Relaxed surfaces of V3AsO (Cmcm)

Miller indices refer to the conventional cell with roughly a = 3.2 Å, b = 9.9 Å, c = 7.9 Å. A slab's termination, or an adsorbate's site, needn't be the most stable one. Unless it was free, the lattice is the bulk crystal's, which may come from another functional.

A (010) slab (8 As, 8 O and 24 V atoms, net moment 3.7 μB), relaxed in r2SCAN with the first 23 atoms held:
40
Lattice="3.1509 0 0 0 8.0677 0 0 0 34.3588" pbc="T T F"
V 0 2.017 12.043
O 0 0 12.292
O 0 4.034 12.292
V 0 6.051 12.541
V 1.575 0.419 13.662
V 1.575 3.615 13.662
As 1.575 6.051 14.649
As 0 2.017 14.948
V 0 4.453 15.934
V 0 7.649 15.934
V 1.575 2.017 17.055
O 1.575 0 17.304
O 1.575 4.034 17.304
V 1.575 6.051 17.553
V 0 0.419 18.674
V 0 3.615 18.674
As 0 6.051 19.661
As 1.575 2.017 19.96
V 1.575 4.453 20.946
V 1.575 7.649 20.946
V 0 2.017 22.067
O 0 0 22.316
O 0 4.034 22.316
O 1.575 4.274 7.486
O 1.575 7.827 7.486
V 1.575 6.051 8.11
V 0 0.231 8.507
V 0 3.803 8.507
As 1.575 2.017 9.835
As 0 6.051 9.878
V 1.575 4.41 10.921
V 1.575 7.691 10.921
V 0 6.051 22.718
V 1.575 0.389 23.717
V 1.575 3.645 23.717
As 0 2.017 24.717
As 1.575 6.051 24.866
V 0 4.297 25.795
V 0 7.804 25.795
V 1.575 2.017 26.567

A (130) slab (20 As, 20 O and 60 V atoms), relaxed in r2SCAN:
100
Lattice="8.0677 0 0 0 13.778 0 0 0 24.6707" pbc="T T F"
As 2.017 4.1 7.064
As 2.017 10.989 7.064
V 0.463 2.078 7.747
V 3.571 2.078 7.747
V 0.463 8.967 7.747
V 3.571 8.967 7.747
O 4.081 0.014 7.787
O 8.02 0.014 7.787
As 6.051 2.975 7.804
V 2.017 6.622 7.775
O 4.081 6.903 7.787
O 8.02 6.903 7.787
As 6.051 9.864 7.804
V 2.017 13.511 7.775
V 4.405 4.86 8.012
V 7.696 4.86 8.012
V 4.405 11.749 8.012
V 7.696 11.749 8.012
V 6.051 0.431 8.157
V 6.051 7.32 8.157
As 2.017 1.898 9.68
As 2.017 8.787 9.68
V 2.017 4.429 9.754
V 0.41 6.842 9.832
V 3.624 6.842 9.832
V 2.017 11.319 9.754
V 0.41 13.731 9.832
V 3.624 13.731 9.832
O 0.016 4.753 10.026
O 4.018 4.753 10.026
O 0.016 11.642 10.026
O 4.018 11.642 10.026
V 4.497 2.709 10.115
V 7.604 2.709 10.115
V 4.497 9.598 10.115
V 7.604 9.598 10.115
V 6.051 4.97 10.207
V 6.051 11.859 10.207
As 6.051 0.721 10.57
As 6.051 7.61 10.57
As 2.017 6.628 11.894
As 2.017 13.517 11.894
V 0.406 4.608 12.121
V 3.627 4.608 12.121
V 0.406 11.497 12.121
V 3.627 11.497 12.121
V 2.017 2.334 12.304
O 0 2.566 12.335
O 4.034 2.566 12.335
V 2.017 9.223 12.304
O 0 9.455 12.335
O 4.034 9.455 12.335
V 6.051 2.798 12.367
V 6.051 9.687 12.367
V 4.44 0.523 12.55
V 7.661 0.523 12.55
V 4.44 7.412 12.55
V 7.661 7.412 12.55
As 6.051 5.392 12.776
As 6.051 12.281 12.776
As 2.017 4.41 14.101
As 2.017 11.299 14.101
V 2.017 0.161 14.463
V 2.017 7.05 14.463
O 4.05 0.379 14.644
O 8.051 0.379 14.644
V 0.463 2.423 14.556
V 3.571 2.423 14.556
O 4.05 7.268 14.644
O 8.051 7.268 14.644
V 0.463 9.312 14.556
V 3.571 9.312 14.556
V 4.444 5.179 14.838
V 7.658 5.179 14.838
V 4.444 12.068 14.838
V 7.658 12.068 14.838
V 6.051 0.702 14.917
V 6.051 7.591 14.917
As 6.051 3.234 14.991
As 6.051 10.123 14.991
V 2.017 4.7 16.513
V 2.017 11.589 16.513
V 0.371 0.271 16.659
V 3.663 0.271 16.659
V 0.371 7.16 16.659
V 3.663 7.16 16.659
As 2.017 2.157 16.866
V 4.496 3.054 16.924
V 7.605 3.054 16.924
O 0.047 5.118 16.884
O 3.987 5.118 16.884
V 6.051 5.398 16.895
As 2.017 9.046 16.866
V 4.496 9.943 16.924
V 7.605 9.943 16.924
O 0.047 12.007 16.884
O 3.987 12.007 16.884
V 6.051 12.287 16.895
As 6.051 1.031 17.606
As 6.051 7.92 17.606

A (110) slab (16 As, 16 O and 48 V atoms), relaxed in r2SCAN:
80
Lattice="8.0677 0 0 0 10.5076 0 0 0 26.733" pbc="T T F"
V 2.017 10.233 7.511
O 4.076 10.342 7.499
O 8.026 10.342 7.499
V 6.051 0.125 7.707
As 2.017 2.516 7.722
As 2.017 7.702 7.99
V 4.268 3.488 8.508
V 7.833 3.488 8.508
V 4.402 8.75 8.628
V 7.7 8.75 8.628
V 0.486 0.933 9.152
V 3.548 0.933 9.152
As 6.051 6.96 9.229
As 6.051 1.949 9.356
V 0.525 6.242 9.476
V 3.509 6.242 9.476
V 2.017 3.711 10.046
V 2.017 9.13 10.248
O 0.083 4.369 10.325
O 3.951 4.369 10.325
V 6.051 4.584 10.377
O 0.034 9.589 10.42
O 4 9.589 10.42
V 6.051 9.844 10.502
As 2.017 1.479 11.143
V 4.432 2.548 11.402
V 7.67 2.548 11.402
As 2.017 6.907 11.37
V 4.507 7.807 11.387
V 7.595 7.807 11.387
V 0.421 5.144 12.242
V 3.613 5.144 12.242
V 0.409 10.396 12.338
V 3.625 10.396 12.338
As 6.051 0.879 12.518
As 6.051 6.116 12.518
V 2.017 3.087 13.23
O 0.015 3.383 13.324
O 4.019 3.383 13.324
V 6.051 3.546 13.256
O 4.049 8.602 13.404
O 8.052 8.602 13.404
V 2.017 8.44 13.471
V 6.051 8.898 13.497
As 2.017 0.599 14.211
As 2.017 5.869 14.208
V 4.442 1.589 14.391
V 7.659 1.589 14.391
V 4.454 6.84 14.485
V 7.647 6.84 14.485
V 0.473 4.178 15.34
V 3.561 4.178 15.34
V 0.397 9.437 15.326
V 3.637 9.437 15.326
As 6.051 5.079 15.358
As 6.051 10.505 15.585
V 2.017 2.147 16.227
O 4.068 2.397 16.308
O 8.034 2.397 16.308
V 2.017 7.401 16.35
O 4.117 7.615 16.402
O 7.985 7.615 16.402
V 6.051 2.855 16.48
V 6.051 8.273 16.681
V 4.559 5.742 17.253
V 7.543 5.742 17.253
As 2.017 10.036 17.37
As 2.017 5.022 17.496
V 4.52 0.542 17.576
V 7.581 0.542 17.576
V 0.368 3.233 18.102
V 3.666 3.233 18.102
V 0.235 8.496 18.219
V 3.798 8.496 18.219
As 6.051 4.282 18.738
V 2.017 1.35 19.019
As 6.051 9.467 19.006
O 0.042 1.641 19.229
O 3.992 1.641 19.229
V 6.051 1.75 19.217

A (100) slab (16 As, 16 O and 48 V atoms), relaxed in r2SCAN:
80
Lattice="8.0677 0 0 0 10.0241 0 0 0 28.7389" pbc="T T F"
O 0 0 7.516
O 4.034 0 7.516
V 6.051 0.309 7.642
V 2.017 9.715 7.642
As 6.051 2.538 8.747
As 2.017 7.486 8.747
V 0.417 1.337 9.016
V 3.617 1.337 9.016
V 4.45 8.687 9.016
V 7.651 8.687 9.016
As 2.017 2.927 10.075
As 6.051 7.097 10.075
O 0 0 10.498
O 4.034 0 10.498
V 6.051 0.533 10.503
V 2.017 9.491 10.503
V 4.501 3.497 10.572
V 7.601 3.497 10.572
V 0.467 6.527 10.572
V 3.567 6.527 10.572
V 0.462 1.439 11.944
V 3.572 1.439 11.944
V 4.495 8.585 11.944
V 7.606 8.585 11.944
V 2.017 4.715 11.97
O 0 5.012 11.953
O 4.034 5.012 11.953
V 6.051 5.309 11.97
As 6.051 2.376 12.163
As 2.017 7.648 12.163
O 0 0 13.544
O 4.034 0 13.544
As 2.017 2.627 13.562
V 4.409 3.683 13.583
V 7.693 3.683 13.583
V 0.375 6.341 13.583
V 3.659 6.341 13.583
As 6.051 7.397 13.562
V 6.051 0.213 13.706
V 2.017 9.811 13.706
V 2.017 4.799 15.04
V 6.051 5.225 15.04
V 0.375 1.33 15.163
V 3.659 1.33 15.163
As 6.051 2.385 15.184
O 0 5.012 15.202
O 4.034 5.012 15.202
As 2.017 7.639 15.184
V 4.409 8.694 15.163
V 7.693 8.694 15.163
As 2.017 2.636 16.583
As 6.051 7.388 16.583
O 0 0 16.793
O 4.034 0 16.793
V 6.051 0.297 16.776
V 4.495 3.573 16.802
V 7.606 3.573 16.802
V 0.462 6.451 16.802
V 3.572 6.451 16.802
V 2.017 9.727 16.776
V 0.467 1.514 18.174
V 3.567 1.514 18.174
V 2.017 4.479 18.243
O 0 5.012 18.248
O 4.034 5.012 18.248
V 6.051 5.545 18.243
V 4.501 8.51 18.174
V 7.601 8.51 18.174
As 6.051 2.086 18.671
As 2.017 7.938 18.671
V 4.45 3.675 19.73
V 7.651 3.675 19.73
V 0.416 6.349 19.73
V 3.618 6.349 19.73
As 2.017 2.474 19.999
As 6.051 7.551 19.999
V 2.017 4.703 21.104
V 6.051 5.322 21.104
O 0 5.012 21.231
O 4.034 5.012 21.231
